Relaxed surfaces of La2NiP2 (P63/mmc)

Miller indices refer to the conventional cell with roughly a = 4.1 Å, c = 15.3 Å. A slab's termination, or an adsorbate's site, needn't be the most stable one. Unless it was free, the lattice is the bulk crystal's, which may come from another functional.

A (10-12) slab (16 La, 8 Ni and 16 P atoms), relaxed in r2SCAN:
40
Lattice="4.1212 0 0 0 16.8596 0 0 0 29.0191" pbc="T T F"
La 0 10.876 8.01
Ni 2.061 8.671 8.552
P 0 8.29 9.241
La 2.061 5.907 9.384
P 2.061 12.158 9.444
P 0 3.849 9.592
La 2.061 1.694 9.983
P 0 16.418 10.467
La 2.061 9.691 11.207
Ni 0 7.278 11.297
La 0 13.526 11.31
Ni 2.061 15.773 11.312
P 2.061 6.783 12.337
La 0 4.472 12.565
P 2.061 2.358 12.828
P 0 10.896 12.905
La 0 0.24 13.283
P 2.061 14.732 13.419
La 0 8.149 14.297
Ni 2.061 5.886 14.53
Ni 0 14.233 14.489
La 2.061 11.971 14.722
P 0 5.387 15.6
La 2.061 3.019 15.736
P 2.061 9.223 16.114
P 0 0.902 16.191
La 2.061 15.647 16.455
P 0 13.336 16.682
Ni 0 4.346 17.707
La 2.061 6.593 17.709
Ni 2.061 12.841 17.723
La 0 10.429 17.812
P 2.061 3.701 18.552
La 0 1.565 19.037
P 2.061 16.27 19.427
P 0 7.961 19.575
La 0 14.212 19.635
P 2.061 11.829 19.778
Ni 0 11.448 20.467
La 2.061 9.243 21.009

A (10-14) slab (16 La, 8 Ni and 16 P atoms), relaxed in r2SCAN:
40
Lattice="4.1212 0 0 0 20.9071 0 0 0 25.2006" pbc="T T F"
P 0 1.124 8.128
La 2.061 3.334 8.27
La 0 19.027 8.433
P 0 5.555 8.53
Ni 2.061 0.203 8.76
P 0 16.089 8.829
La 2.061 7.636 8.953
Ni 2.061 10.628 9.12
La 0 13.194 9.232
P 0 10.007 9.536
P 2.061 19.584 10.555
La 2.061 16.505 10.8
La 0 0.979 11.049
P 2.061 3.131 11.185
Ni 0 8.377 11.197
P 2.061 13.549 11.218
Ni 0 18.797 11.381
La 0 5.269 11.517
La 2.061 10.641 11.847
P 2.061 7.516 12.001
P 0 17.238 13.2
La 0 14.113 13.354
La 2.061 19.485 13.684
Ni 2.061 5.957 13.819
P 0 0.716 14.015
P 0 11.205 13.983
Ni 2.061 16.377 14.004
La 2.061 2.868 14.152
La 0 8.249 14.401
P 0 5.17 14.646
P 2.061 14.747 15.665
La 2.061 11.56 15.969
Ni 0 14.127 16.081
La 0 17.118 16.247
Ni 0 3.644 16.441
P 2.061 8.665 16.371
P 2.061 19.199 16.671
La 2.061 5.727 16.768
La 0 0.513 16.93
P 2.061 2.723 17.073

A (10-13) slab (32 La, 16 Ni and 32 P atoms), relaxed in r2SCAN:
80
Lattice="8.2425 0 0 2.0606 18.6531 0 0 0 27.3301" pbc="T T F"
P 2.061 18.44 8.022
La 2.061 15.824 8.834
La 6.182 15.503 8.867
Ni 4.136 13.258 9.011
Ni 8.227 13.259 9.012
La 4.121 6.101 9.205
La 8.242 6.098 9.207
P 2.06 8.289 9.214
P 6.183 8.294 9.211
P 2.073 3.918 9.334
P 6.17 3.918 9.335
La 4.113 10.366 9.362
La 8.25 10.367 9.361
P 2.061 12.757 9.543
P 6.182 12.718 9.607
La 1.948 0.95 9.724
La 6.295 0.95 9.724
Ni 4.122 3.105 10.047
Ni 8.242 3.143 10.084
P 4.203 16.601 10.628
P 8.161 16.601 10.628
Ni 2.061 11.395 11.469
Ni 6.182 11.393 11.495
La 4.107 13.753 11.739
La 8.256 13.753 11.739
P 4.121 1.729 11.961
P 8.243 1.722 11.969
P 4.121 6.264 12.136
P 8.243 6.26 12.134
La 2.066 4.094 12.223
La 6.177 4.095 12.225
La 2.06 8.402 12.231
La 6.182 8.396 12.22
P 4.124 10.724 12.439
P 8.24 10.725 12.439
La 2.061 17.419 12.705
La 6.182 17.416 12.697
Ni 2.056 1.022 12.91
Ni 6.188 1.023 12.911
P 6.182 14.534 13.672
P 2.061 14.577 13.658
Ni 4.126 9.436 14.42
Ni 8.237 9.435 14.419
La 2.06 11.695 14.633
La 6.182 11.692 14.625
P 4.119 18.387 14.891
P 8.245 18.386 14.891
La 4.122 2.056 15.099
La 8.242 2.062 15.11
La 4.116 6.364 15.107
La 8.247 6.363 15.106
P 2.061 4.194 15.194
P 6.182 4.198 15.196
P 2.061 8.73 15.369
P 6.181 8.736 15.361
La 4.135 15.358 15.591
La 8.229 15.358 15.591
Ni 2.061 17.718 15.835
Ni 6.182 17.716 15.861
P 4.039 12.511 16.702
P 8.324 12.51 16.702
Ni 6.182 7.315 17.246
Ni 2.06 7.354 17.284
La 4.234 9.508 17.606
La 8.13 9.508 17.606
P 2.061 16.393 17.723
P 6.182 16.354 17.787
La 2.069 0.092 17.968
La 6.174 0.091 17.969
P 4.109 6.54 17.996
P 8.255 6.54 17.996
P 4.122 2.169 18.116
P 8.242 2.164 18.119
La 2.06 4.357 18.125
La 6.182 4.36 18.124
Ni 4.106 15.853 18.319
Ni 8.258 15.852 18.318
La 6.182 13.287 18.496
La 2.061 13.608 18.463
P 6.181 10.671 19.308

A (11-28) slab (32 La, 16 Ni and 32 P atoms), relaxed in r2SCAN:
80
Lattice="7.1382 0 0 0 22.4733 0 0 0 25.6054" pbc="T T F"
P 7.001 2.348 7.948
P 0.137 13.585 7.948
La 0.998 5.059 7.979
La 6.14 16.296 7.979
P 2.32 7.919 8.125
La 1.271 10.828 8.063
P 4.819 19.156 8.125
La 5.867 22.065 8.063
Ni 0.137 7.536 8.302
Ni 7.001 18.772 8.302
P 3.588 0.637 9.266
La 4.697 3.413 9.294
Ni 3.448 6.226 9.286
La 4.711 9.116 9.33
P 3.55 11.873 9.266
La 2.441 14.65 9.294
Ni 3.69 17.463 9.286
La 2.428 20.353 9.33
P 5.772 6.28 9.408
P 1.366 17.517 9.408
La 1.163 1.874 10.521
La 5.976 13.111 10.521
P 0.019 10.409 10.61
P 7.119 21.646 10.61
P 2.296 4.763 10.706
Ni 7.056 4.757 10.685
Ni 0.082 15.994 10.685
P 4.842 15.999 10.706
La 1.152 7.664 10.896
La 5.986 18.901 10.896
La 4.703 0.394 12.023
P 3.634 8.884 12.03
La 2.435 11.631 12.023
P 3.504 20.121 12.03
P 5.884 3.243 12.115
Ni 3.503 3.259 12.107
P 1.254 14.48 12.115
Ni 3.636 14.496 12.107
La 4.708 6.11 12.224
La 2.43 17.346 12.224
La 5.999 10.117 13.382
La 1.139 21.354 13.382
P 2.315 1.747 13.491
Ni 7.072 1.731 13.499
Ni 0.066 12.968 13.499
P 4.823 12.984 13.491
La 1.134 4.596 13.582
P 7.073 7.343 13.575
La 6.004 15.833 13.582
P 0.065 18.58 13.575
La 2.417 8.563 14.71
La 4.721 19.8 14.71
Ni 3.487 0.233 14.92
P 5.865 0.228 14.9
P 1.273 11.465 14.9
Ni 3.651 11.47 14.92
P 3.55 5.818 14.996
P 3.588 17.055 14.996
La 4.732 3.116 15.085
La 2.406 14.353 15.085
P 4.936 9.947 16.197
P 2.203 21.183 16.197
La 1.128 1.577 16.312
P 0.019 4.354 16.34
La 5.997 7.111 16.276
Ni 0.121 10.001 16.32
La 6.01 12.814 16.312
P 7.119 15.59 16.34
La 1.141 18.347 16.276
Ni 7.017 21.237 16.32
Ni 3.432 8.691 17.304
Ni 3.706 19.928 17.304
La 2.298 5.399 17.542
P 1.25 8.308 17.481
La 4.84 16.636 17.542
P 5.889 19.544 17.481
La 2.571 11.168 17.626
La 4.567 22.405 17.626
P 3.432 2.642 17.657
P 3.707 13.879 17.657

A (30-38) slab (44 La, 22 Ni and 44 P atoms), relaxed in r2SCAN with the first 50 atoms held:
110
Lattice="4.1212 0 0 0 53.9898 0 0 0 27.7566" pbc="T T F"
La 2.061 8.637 11.8
La 2.061 17.636 11.8
P 0 1.982 11.859
La 2.061 4.326 11.917
P 0 6.482 11.859
P 0 10.981 11.859
Ni 0 19.979 11.859
P 0 33.476 11.859
Ni 0 46.974 11.859
La 2.061 49.317 11.917
La 0 44.001 12.81
La 0 53 12.81
Ni 2.061 1.353 12.869
P 2.061 14.851 12.869
Ni 2.061 28.348 12.869
La 0 30.691 12.927
P 2.061 37.346 12.869
La 0 39.69 12.927
P 2.061 41.846 12.869
P 2.061 46.345 12.869
La 2.061 25.376 13.82
La 2.061 34.374 13.82
Ni 0 9.722 13.878
La 2.061 12.066 13.937
P 0 18.721 13.878
La 2.061 21.064 13.937
P 0 23.22 13.878
P 0 27.719 13.878
Ni 0 36.717 13.878
P 0 50.215 13.878
La 0 6.75 14.83
La 0 15.748 14.83
P 2.061 0.095 14.888
La 0 2.438 14.946
P 2.061 4.594 14.888
P 2.061 9.093 14.888
Ni 2.061 18.091 14.888
P 2.061 31.589 14.888
Ni 2.061 45.086 14.888
La 0 47.43 14.946
La 2.061 42.114 15.839
La 2.061 51.112 15.839
P 0 12.963 15.898
Ni 0 26.461 15.898
P 0 35.459 15.898
P 0 39.958 15.898
P 0 44.457 15.898
Ni 0 53.455 15.898
La 2.061 28.804 15.956
La 2.061 37.802 15.956
P 0 53.679 7.923
La 2.061 15.57 8.108
Ni 0 13.276 8.299
P 2.061 8.346 8.794
La 0 10.429 8.807
La 0 6.165 8.917
P 2.061 12.796 8.91
P 2.061 35.045 8.939
La 0 51.207 8.974
P 2.061 3.945 9.083
Ni 2.061 48.584 9.252
La 2.061 0.87 9.381
P 0 16.634 9.702
Ni 0 3.252 9.843
P 0 43.683 9.816
La 2.061 45.785 9.803
La 2.061 41.526 9.924
P 0 48.125 9.854
La 2.061 32.576 9.992
P 0 39.297 10.096
Ni 0 29.955 10.257
La 0 36.232 10.392
P 2.061 25.055 10.771
La 0 27.143 10.808
P 2.061 52.088 10.835
Ni 2.061 11.557 10.868
La 0 22.897 10.927
P 2.061 29.509 10.874
Ni 2.061 38.61 10.854
La 0 13.926 11.045
P 2.061 20.668 11.094
P 2.061 25.772 16.666
La 0 32.508 16.724
La 0 23.53 16.82
Ni 2.061 7.929 16.925
La 0 9.971 16.865
P 2.061 16.898 16.898
La 0 19.283 16.92
Ni 2.061 34.886 16.916
P 2.061 21.363 16.995
P 2.061 48.274 17.131
Ni 0 16.345 17.502
P 0 7.12 17.719
La 2.061 14.077 17.657
La 2.061 4.92 17.847
La 2.061 0.667 17.925
Ni 0 43.267 17.932
La 2.061 45.293 17.894
P 0 52.273 17.902
P 0 2.741 17.976
P 0 29.81 18.064
Ni 2.061 51.757 18.517
P 2.061 42.451 18.735
La 0 49.486 18.75
P 2.061 33.623 18.85
La 0 40.261 18.857
La 0 36.007 18.952
P 2.061 38.082 18.99
Ni 0 33.173 19.484
La 2.061 30.863 19.663
